Relaxed structures: Fm-3m Pd(100) on Cmc21 K2Se3(110)

19 cells of Pd(100) on 3 of K2Se3(110), with [015] along [1-1-2]; the film is strained by +2.6% and −1.2% in the plane and −0.9% along its normal. The learned potential PET-MAD placed the film on the substrate, for up to three pairs of terminations. DFT then relaxed up to 6 Å on each side of the interface, with the rest of the substrate held and the rest of the film rigid, and the same atoms of each slab alone.

The interface (K48Pd114Se72), relaxed in r2SCAN+rVV10:
234
Lattice="6.4322 7.5783 0 -12.8645 7.5783 0 0 0 48" pbc="T T F"
Se -10.46 8.301 6.568
Se -4.027 8.301 6.568
Se 2.405 8.301 6.568
K -7.274 7.693 6.802
K -0.841 7.693 6.802
K 5.591 7.693 6.802
Se 1.256 2.325 7.876
Se -5.177 9.903 7.876
Se 1.256 9.903 7.876
Se -7.545 4.904 8.652
Se -1.113 4.904 8.652
K -4.378 5.759 8.692
K 2.054 5.759 8.692
Se -7.545 12.482 8.652
K -4.378 13.337 8.692
Se 0.538 1.137 9.819
K -2.639 2.065 9.832
Se -5.894 8.716 9.819
Se 0.538 8.716 9.819
K -9.071 9.643 9.832
K -2.639 9.643 9.832
Se -8.132 6.288 10.513
Se -1.699 6.288 10.513
Se 4.733 6.288 10.513
Se -3.255 4.923 11.735
Se 3.177 4.923 11.735
Se -3.255 12.501 11.735
K 0.003 3.771 11.816
K -6.429 11.349 11.816
K 0.004 11.349 11.816
K -11.476 7.56 12.836
K -5.044 7.56 12.836
K 1.389 7.56 12.836
Se -1.785 1.134 12.917
Se -8.217 8.712 12.917
Se -1.785 8.712 12.917
Se -3.319 2.54 14.105
Se -9.751 10.118 14.105
Se -3.319 10.118 14.105
K -8.824 5.898 14.788
K -2.391 5.898 14.788
K 4.041 5.898 14.788
Se -5.563 4.923 14.87
Se 0.87 4.923 14.87
Se -5.563 12.501 14.87
Se -10.43 8.712 15.923
Se -3.998 8.712 15.923
Se 2.435 8.712 15.923
K -0.737 2.109 16.006
K -7.169 9.687 16.006
K -0.737 9.687 16.006
Se -6.241 6.329 16.689
Se 0.191 6.329 16.689
Se -6.241 13.907 16.689
Se -7.775 4.923 17.877
Se -1.343 4.923 17.877
Se -7.775 12.501 17.877
K -4.517 3.771 17.958
K 1.916 3.771 17.958
K -4.517 11.349 17.958
K -9.564 7.56 18.977
K -3.132 7.56 18.977
K 3.301 7.56 18.977
Se 0.127 1.134 19.058
Se -6.305 8.712 19.058
Se 0.127 8.712 19.058
Se -1.407 2.54 20.246
Se -7.839 10.118 20.246
Se -1.407 10.118 20.246
K -6.912 5.898 20.929
K -0.479 5.898 20.929
K -6.912 13.476 20.929
Se -3.651 4.923 21.012
Se 2.782 4.923 21.012
Se -3.651 12.501 21.012
K 1.175 2.109 22.147
Se -8.518 8.712 22.064
Se -2.086 8.712 22.064
Se 4.347 8.712 22.064
K -5.257 9.687 22.147
K 1.175 9.687 22.147
Se -4.329 6.329 22.83
Se 2.103 6.329 22.83
Se -4.329 13.908 22.83
Se -5.863 4.923 24.018
Se 0.569 4.923 24.018
Se -5.863 12.501 24.018
K -2.605 3.771 24.099
K -9.037 11.349 24.099
K -2.605 11.349 24.099
K -1.558 7.274 24.78
K 4.89 7.348 24.829
K -7.758 7.376 24.895
Se -10.981 8.559 25.183
Se -4.646 8.584 25.453
Se 2.173 9.34 25.872
Se 0.169 2.273 26.238
Se -0.138 9.787 26.336
K -4.558 4.941 26.837
K 1.401 6.489 26.788
Se -8.691 12.384 27.274
Se -1.498 5.21 27.438
Se -5.839 7.864 27.44
K -6.117 14.379 27.539
Se -3.244 13.12 27.716
K -2.598 8.16 27.947
K -9.192 8.819 27.89
K -5.773 10.973 27.913
K -2.158 2.225 28.484
K 1.17 4.03 28.838
K -7.058 4.222 28.843
Se 0.768 1.052 30.338
Se -4.166 4.631 30.334
Se 4.244 6.295 30.272
Se 1.741 9.105 30.334
Se -3.293 13.1 30.269
Se -1.06 6.676 30.36
Se -6.593 7.662 30.394
Se -3.532 9.925 30.379
Se -8.888 10.736 30.38
Pd -3.066 2.871 31.717
Pd 2.75 4.911 31.702
Pd 0.658 10.847 31.736
Pd -4.76 11.681 31.687
Pd -7.398 12.151 31.686
Pd -0.405 2.587 31.803
Pd 0.098 5.19 31.841
Pd -10.88 6.965 31.814
Pd -2.32 8.414 31.826
Pd -2.02 11.275 31.752
Pd -2.645 5.671 31.888
Pd -5.412 6.074 31.858
Pd -8.131 6.492 31.865
Pd 5.74 7.369 31.857
Pd 3.032 7.684 31.865
Pd 0.325 7.983 31.909
Pd -5.065 8.849 31.893
Pd -7.757 9.259 31.887
Pd -10.517 9.715 31.868
Pd -5.919 13.246 33.748
Pd -1.879 1.347 33.803
Pd 1.204 3.727 33.789
Pd -1.515 4.038 33.785
Pd -4.23 4.486 33.783
Pd -6.955 4.832 33.767
Pd 4.263 6.118 33.778
Pd 1.561 6.429 33.82
Pd -1.174 6.868 33.809
Pd -3.874 7.27 33.844
Pd -6.588 7.669 33.792
Pd -9.314 8.086 33.829
Pd -12.023 8.495 33.795
Pd 1.857 9.258 33.799
Pd -0.838 9.702 33.768
Pd -3.547 10.068 33.77
Pd -6.237 10.551 33.76
Pd -8.948 10.887 33.773
Pd -3.229 12.883 33.764
Pd -0.321 2.491 35.737
Pd -3.046 2.9 35.738
Pd 2.734 4.883 35.734
Pd 0.006 5.284 35.736
Pd -2.702 5.673 35.734
Pd -5.416 6.074 35.728
Pd -8.118 6.478 35.72
Pd -10.835 6.881 35.725
Pd 5.766 7.28 35.726
Pd 3.059 7.679 35.733
Pd 0.347 8.08 35.727
Pd -2.356 8.484 35.731
Pd -5.073 8.89 35.719
Pd -7.767 9.288 35.717
Pd -10.477 9.683 35.729
Pd 0.677 10.869 35.729
Pd -2.033 11.273 35.722
Pd -4.729 11.673 35.723
Pd -7.431 12.079 35.721
Pd -1.853 1.299 37.647
Pd 1.194 3.692 37.647
Pd -1.514 4.091 37.647
Pd -4.222 4.49 37.647
Pd -6.931 4.889 37.647
Pd 4.241 6.085 37.647
Pd 1.533 6.484 37.647
Pd -1.175 6.883 37.647
Pd -3.884 7.282 37.647
Pd -6.592 7.681 37.647
Pd -9.3 8.079 37.647
Pd -12.009 8.478 37.647
Pd 1.871 9.276 37.647
Pd -0.837 9.675 37.647
Pd -3.545 10.074 37.647
Pd -6.254 10.473 37.647
Pd -8.962 10.871 37.647
Pd -3.207 12.866 37.647
Pd -5.915 13.265 37.647
Pd -0.329 2.496 39.558
Pd -3.037 2.895 39.558
Pd 2.718 4.889 39.558
Pd 0.01 5.288 39.558
Pd -2.699 5.687 39.558
Pd -5.407 6.085 39.558
Pd -8.115 6.484 39.558
Pd -10.823 6.883 39.558
Pd 5.765 7.282 39.558
Pd 3.057 7.681 39.558
Pd 0.348 8.08 39.558
Pd -2.36 8.479 39.558
Pd -5.068 8.877 39.558
Pd -7.777 9.276 39.558
Pd -10.485 9.675 39.558
Pd 0.687 10.872 39.558
Pd -2.021 11.27 39.558
Pd -4.73 11.669 39.558
Pd -7.438 12.068 39.558
Pd -1.851 1.3 41.457
Pd 1.196 3.693 41.457
Pd -1.512 4.092 41.457
Pd -4.22 4.49 41.457
Pd -6.929 4.889 41.457
Pd 4.243 6.086 41.457
Pd 1.535 6.485 41.457
Pd -1.174 6.883 41.457
Pd -3.882 7.282 41.457
Pd -6.59 7.681 41.457
Pd -9.298 8.08 41.457
Pd -12.007 8.479 41.457
Pd 1.873 9.277 41.457
Pd -0.835 9.675 41.457
Pd -3.543 10.074 41.457
Pd -6.252 10.473 41.457
Pd -8.96 10.872 41.457
Pd -3.205 12.866 41.457
Pd -5.913 13.265 41.457

The strained slab of Fm-3m Pd(100) alone (Pd114), relaxed in r2SCAN+rVV10:
114
Lattice="6.4322 7.5783 0 -12.8645 7.5783 0 0 0 23.04" pbc="T T F"
Pd -0.324 2.491 6.755
Pd -3.034 2.893 6.757
Pd 2.722 4.883 6.755
Pd 0.015 5.284 6.755
Pd -2.692 5.688 6.756
Pd -5.402 6.079 6.757
Pd -8.109 6.479 6.755
Pd -10.817 6.88 6.755
Pd 5.77 7.278 6.754
Pd 3.061 7.677 6.755
Pd 0.353 8.075 6.754
Pd -2.354 8.475 6.754
Pd -5.063 8.872 6.755
Pd -7.77 9.271 6.755
Pd -10.48 9.671 6.756
Pd 0.691 10.868 6.755
Pd -2.016 11.268 6.754
Pd -4.724 11.665 6.754
Pd -7.433 12.063 6.754
Pd -1.851 1.295 8.654
Pd 1.197 3.687 8.655
Pd -1.511 4.087 8.655
Pd -4.219 4.488 8.654
Pd -6.928 4.883 8.656
Pd 4.243 6.08 8.654
Pd 1.535 6.479 8.655
Pd -1.171 6.88 8.656
Pd -3.88 7.279 8.656
Pd -6.589 7.676 8.655
Pd -9.297 8.075 8.655
Pd -12.006 8.473 8.655
Pd 1.872 9.271 8.655
Pd -0.835 9.671 8.655
Pd -3.542 10.069 8.654
Pd -6.25 10.468 8.655
Pd -8.959 10.867 8.655
Pd -3.204 12.861 8.655
Pd -5.912 13.259 8.653
Pd -0.328 2.489 10.566
Pd -3.035 2.889 10.565
Pd 2.72 4.884 10.566
Pd 0.011 5.281 10.566
Pd -2.697 5.681 10.566
Pd -5.406 6.08 10.566
Pd -8.115 6.478 10.566
Pd -10.824 6.877 10.565
Pd 5.765 7.276 10.565
Pd 3.058 7.676 10.565
Pd 0.35 8.074 10.567
Pd -2.359 8.474 10.567
Pd -5.067 8.872 10.566
Pd -7.775 9.271 10.566
Pd -10.483 9.669 10.566
Pd 0.689 10.867 10.566
Pd -2.021 11.265 10.566
Pd -4.729 11.664 10.565
Pd -7.437 12.063 10.565
Pd -1.851 1.292 12.476
Pd 1.196 3.686 12.476
Pd -1.513 4.084 12.476
Pd -4.221 4.483 12.476
Pd -6.93 4.882 12.476
Pd 4.242 6.079 12.476
Pd 1.534 6.478 12.476
Pd -1.174 6.876 12.476
Pd -3.883 7.275 12.476
Pd -6.591 7.674 12.476
Pd -9.299 8.073 12.476
Pd -12.008 8.472 12.476
Pd 1.873 9.27 12.476
Pd -0.836 9.668 12.476
Pd -3.544 10.067 12.476
Pd -6.252 10.466 12.476
Pd -8.961 10.865 12.476
Pd -3.205 12.859 12.476
Pd -5.914 13.258 12.476
Pd -0.328 2.489 14.387
Pd -3.036 2.888 14.387
Pd 2.719 4.882 14.387
Pd 0.011 5.281 14.387
Pd -2.697 5.68 14.387
Pd -5.406 6.079 14.387
Pd -8.114 6.478 14.387
Pd -10.822 6.877 14.387
Pd 5.766 7.276 14.387
Pd 3.058 7.674 14.387
Pd 0.349 8.073 14.387
Pd -2.359 8.472 14.387
Pd -5.067 8.871 14.387
Pd -7.776 9.27 14.387
Pd -10.484 9.669 14.387
Pd 0.688 10.865 14.387
Pd -2.02 11.264 14.387
Pd -4.729 11.663 14.387
Pd -7.437 12.062 14.387
Pd -1.849 1.293 16.286
Pd 1.197 3.686 16.286
Pd -1.511 4.085 16.286
Pd -4.219 4.484 16.286
Pd -6.928 4.883 16.286
Pd 4.244 6.079 16.286
Pd 1.536 6.478 16.286
Pd -1.172 6.877 16.286
Pd -3.881 7.276 16.286
Pd -6.589 7.675 16.286
Pd -9.297 8.074 16.286
Pd -12.006 8.473 16.286
Pd 1.874 9.27 16.286
Pd -0.834 9.669 16.286
Pd -3.542 10.068 16.286
Pd -6.25 10.467 16.286
Pd -8.959 10.866 16.286
Pd -3.204 12.86 16.286
Pd -5.912 13.259 16.286
